Relaxed structures: F-43m GaP(110) on P-3m1 Ho2O2Se(01-11)

4 cells of GaP(110) on 3 of Ho2O2Se(01-11), with [1-11] along [10-1-1]; the film is strained by +4.6% and −2.4% in the plane and −1.1% along its normal. The learned potential PET-MAD placed the film on the substrate, for up to three pairs of terminations. DFT then relaxed up to 6 Å on each side of the interface, with the rest of the substrate held and the rest of the film rigid, and the same atoms of each slab alone.

The interface (40 Ga, 42 Ho, 42 O, 40 P and 21 Se atoms), relaxed in r2SCAN+rVV10:
185
Lattice="5.6845 7.5002 0 -5.6845 7.5002 0 0 0 51.84" pbc="T T F"
O -1.896 4.441 6.658
O 1.893 4.441 6.658
O -0.001 11.941 6.658
Se -3.789 8.598 7.131
Se 0.001 8.598 7.131
Se 3.79 8.598 7.131
Ho -0.002 3.452 7.255
Ho -1.897 10.952 7.255
Ho 1.893 10.952 7.255
Ho -1.896 6.398 7.622
Ho 1.894 6.398 7.622
Ho -0.001 13.899 7.622
O -3.789 5.446 8.363
O 0 5.446 8.363
O 3.79 5.446 8.363
O 0.002 2.909 9.453
O -1.893 10.41 9.453
O 1.896 10.41 9.453
Ho -3.79 9.416 10.189
Ho 0 9.416 10.189
Ho 3.79 9.416 10.189
Se -1.895 7.193 10.387
Se 1.895 7.193 10.387
Se 0 14.693 10.387
Ho 0.002 4.932 10.522
Ho -1.893 12.432 10.522
Ho 1.897 12.432 10.522
O -1.893 3.935 11.228
O 1.897 3.935 11.228
O 0.002 11.435 11.228
O -3.79 8.973 12.478
O 0 8.973 12.478
O 3.79 8.973 12.478
Ho 0 0.49 13.216
Ho -1.895 7.99 13.216
Ho 1.895 7.99 13.216
Se -3.79 5.745 13.34
Se 0 5.745 13.34
Se 3.79 5.745 13.34
Ho -1.895 3.499 13.464
Ho 1.895 3.499 13.464
Ho 0 10.999 13.464
O 0 2.515 14.202
O -1.895 10.016 14.202
O 1.895 10.016 14.202
O 0 0.037 15.429
O -1.895 7.537 15.429
O 1.895 7.537 15.429
Ho -3.79 6.554 16.167
Ho 0 6.554 16.167
Ho 3.79 6.554 16.167
Se -1.895 4.308 16.291
Se 1.895 4.308 16.291
Se 0 11.809 16.291
Ho 0 2.063 16.415
Ho -1.895 9.563 16.415
Ho 1.895 9.563 16.415
O -3.79 8.58 17.153
O 0 8.58 17.153
O 3.79 8.58 17.153
O -3.79 6.101 18.38
O 0 6.101 18.38
O 3.79 6.101 18.38
Ho -1.895 5.118 19.118
Ho 1.895 5.118 19.118
Ho 0 12.618 19.118
Se 0 2.872 19.242
Se -1.895 10.373 19.242
Se 1.895 10.373 19.242
Ho -3.79 8.127 19.366
Ho 0 8.127 19.366
Ho 3.79 8.127 19.366
O -1.895 7.144 20.104
O 1.895 7.144 20.104
O 0 14.644 20.104
O -1.875 4.651 21.327
O 1.921 4.688 21.331
O -0.061 12.172 21.339
Ho 1.879 11.16 22.021
Ho 0.02 3.692 22.056
Ho -1.913 11.206 22.109
Se -3.792 8.948 22.196
Se -0.009 8.928 22.206
Se 3.789 8.916 22.225
Ho -1.89 6.693 22.315
Ho 1.9 6.696 22.316
Ho -0.025 14.19 22.332
O -3.812 5.697 22.948
O 0.041 5.738 23.038
O 3.745 5.737 23.176
O 0.095 3.209 24.221
O 1.829 10.651 24.16
O -1.931 10.761 24.331
Ho -3.786 9.737 25.015
Ho -0.038 9.73 24.998
Ho 3.82 9.788 24.986
Ho -3.757 5.231 25.089
Se -1.951 7.508 25.096
Ho -0.078 5.252 25.24
Se -5.61 7.482 25.229
Ho 3.779 5.203 25.439
O -1.936 4.304 25.565
Se 1.889 7.592 25.701
O 0.158 11.751 25.953
O 1.798 4.178 26.216
P -0.73 2.25 27.73
P -0.874 9.538 27.794
P -0.613 5.852 27.938
Ga 0.83 4.038 27.993
Ga 0.643 7.75 28.04
Ga 0.227 11.543 27.999
P -1.074 13.428 28.047
Ga -5.37 7.742 28.085
P 2.055 11.529 29.608
Ga -2.139 5.85 29.703
P -3.601 7.716 29.685
Ga 3.572 9.72 29.682
P 2.137 7.849 29.828
Ga -2.147 9.566 29.767
P 2.166 3.96 29.872
Ga 3.433 5.914 29.982
P -0.766 2.143 31.646
Ga -4.997 7.772 31.644
Ga 0.706 11.505 31.613
Ga 0.652 4.003 31.685
P -0.768 5.892 31.656
Ga 0.665 7.782 31.677
P -0.752 9.637 31.671
P -0.715 13.389 31.736
P 2.091 4.016 33.564
Ga -2.165 5.89 33.564
Ga 3.52 5.89 33.564
P -3.593 7.766 33.564
P 2.091 7.766 33.564
Ga -2.165 9.64 33.564
Ga 3.52 9.64 33.564
P 2.091 11.516 33.564
P -0.751 2.141 35.465
Ga 0.678 4.015 35.465
P -0.751 5.891 35.465
Ga -5.007 7.765 35.465
Ga 0.678 7.765 35.465
P -0.751 9.641 35.465
Ga 0.678 11.515 35.465
P -0.751 13.391 35.465
P 2.091 4.016 37.366
Ga -2.165 5.89 37.366
Ga 3.52 5.89 37.366
P -3.593 7.766 37.366
P 2.091 7.766 37.366
Ga -2.165 9.64 37.366
Ga 3.52 9.64 37.366
P 2.091 11.516 37.366
P -0.751 2.141 39.266
Ga 0.678 4.015 39.266
P -0.751 5.891 39.266
Ga -5.007 7.765 39.266
Ga 0.678 7.765 39.266
P -0.751 9.641 39.266
Ga 0.678 11.515 39.266
P -0.751 13.391 39.266
Ga -2.175 5.89 41.143
Ga 3.509 5.89 41.143
Ga -2.175 9.64 41.143
Ga 3.509 9.64 41.143
P 2.069 4.015 41.177
P -3.615 7.765 41.177
P 2.069 7.765 41.177
P 2.069 11.515 41.177
P -0.745 2.136 43.055
Ga 0.679 4.011 43.132
P -0.745 5.887 43.055
Ga -5.005 7.761 43.132
Ga 0.679 7.761 43.132
P -0.745 9.637 43.055
Ga 0.679 11.512 43.132
P -0.745 13.387 43.055
Ga -2.548 5.883 44.528
Ga 3.137 5.883 44.528
Ga -2.548 9.633 44.528
Ga 3.137 9.633 44.528
P 1.96 4.007 45.135
P -3.725 7.758 45.135
P 1.96 7.757 45.135
P 1.96 11.508 45.135

The strained slab of F-43m GaP(110) alone (40 Ga and 40 P atoms), relaxed in r2SCAN+rVV10:
80
Lattice="5.6845 7.5002 0 -5.6845 7.5002 0 0 0 30.72" pbc="T T F"
P -0.899 2.141 6.639
P -0.9 5.89 6.64
P -0.899 9.64 6.638
P -0.9 13.391 6.64
Ga 0.278 4.017 7.248
Ga -5.407 7.766 7.249
Ga 0.277 7.765 7.247
Ga 0.278 11.517 7.249
Ga -2.181 5.894 8.645
Ga 3.504 5.896 8.645
Ga -2.18 9.644 8.643
Ga 3.505 9.645 8.645
P 2.08 4.019 8.722
P -3.605 7.769 8.723
P 2.079 7.771 8.721
P 2.079 11.52 8.723
P -0.789 2.149 10.601
Ga 0.65 4.023 10.634
P -0.789 5.897 10.601
Ga -5.036 7.773 10.635
Ga 0.649 7.773 10.635
P -0.79 9.649 10.599
Ga 0.649 11.523 10.634
P -0.789 13.399 10.601
P 2.075 4.024 12.511
Ga -2.181 5.898 12.511
Ga 3.503 5.898 12.511
P -3.61 7.774 12.511
P 2.075 7.774 12.511
Ga -2.181 9.649 12.511
Ga 3.503 9.649 12.511
P 2.075 11.524 12.511
P -0.767 2.149 14.412
Ga 0.661 4.023 14.412
P -0.767 5.899 14.412
Ga -5.023 7.773 14.412
Ga 0.661 7.773 14.412
P -0.767 9.649 14.412
Ga 0.661 11.524 14.412
P -0.767 13.399 14.412
P 2.075 4.024 16.312
Ga -2.181 5.898 16.312
Ga 3.503 5.898 16.312
P -3.61 7.774 16.312
P 2.075 7.774 16.312
Ga -2.181 9.649 16.312
Ga 3.503 9.649 16.312
P 2.075 11.524 16.312
P -0.767 2.149 18.213
Ga 0.661 4.023 18.213
P -0.767 5.899 18.213
Ga -5.023 7.773 18.213
Ga 0.661 7.773 18.213
P -0.767 9.649 18.213
Ga 0.661 11.524 18.213
P -0.767 13.399 18.213
P 2.053 4.023 20.123
Ga -2.192 5.898 20.089
Ga 3.493 5.898 20.089
P -3.632 7.773 20.123
P 2.053 7.773 20.123
Ga -2.192 9.648 20.089
Ga 3.493 9.648 20.089
P 2.053 11.523 20.123
P -0.761 2.145 22.002
P -0.761 5.895 22.002
P -0.761 9.645 22.002
P -0.761 13.395 22.002
Ga 0.663 4.02 22.079
Ga -5.022 7.77 22.079
Ga 0.663 7.77 22.079
Ga 0.663 11.52 22.079
Ga -2.564 5.891 23.474
Ga 3.121 5.891 23.474
Ga -2.564 9.641 23.474
Ga 3.121 9.641 23.474
P 1.944 4.016 24.082
P -3.741 7.766 24.082
P 1.943 7.766 24.082
P 1.943 11.516 24.082
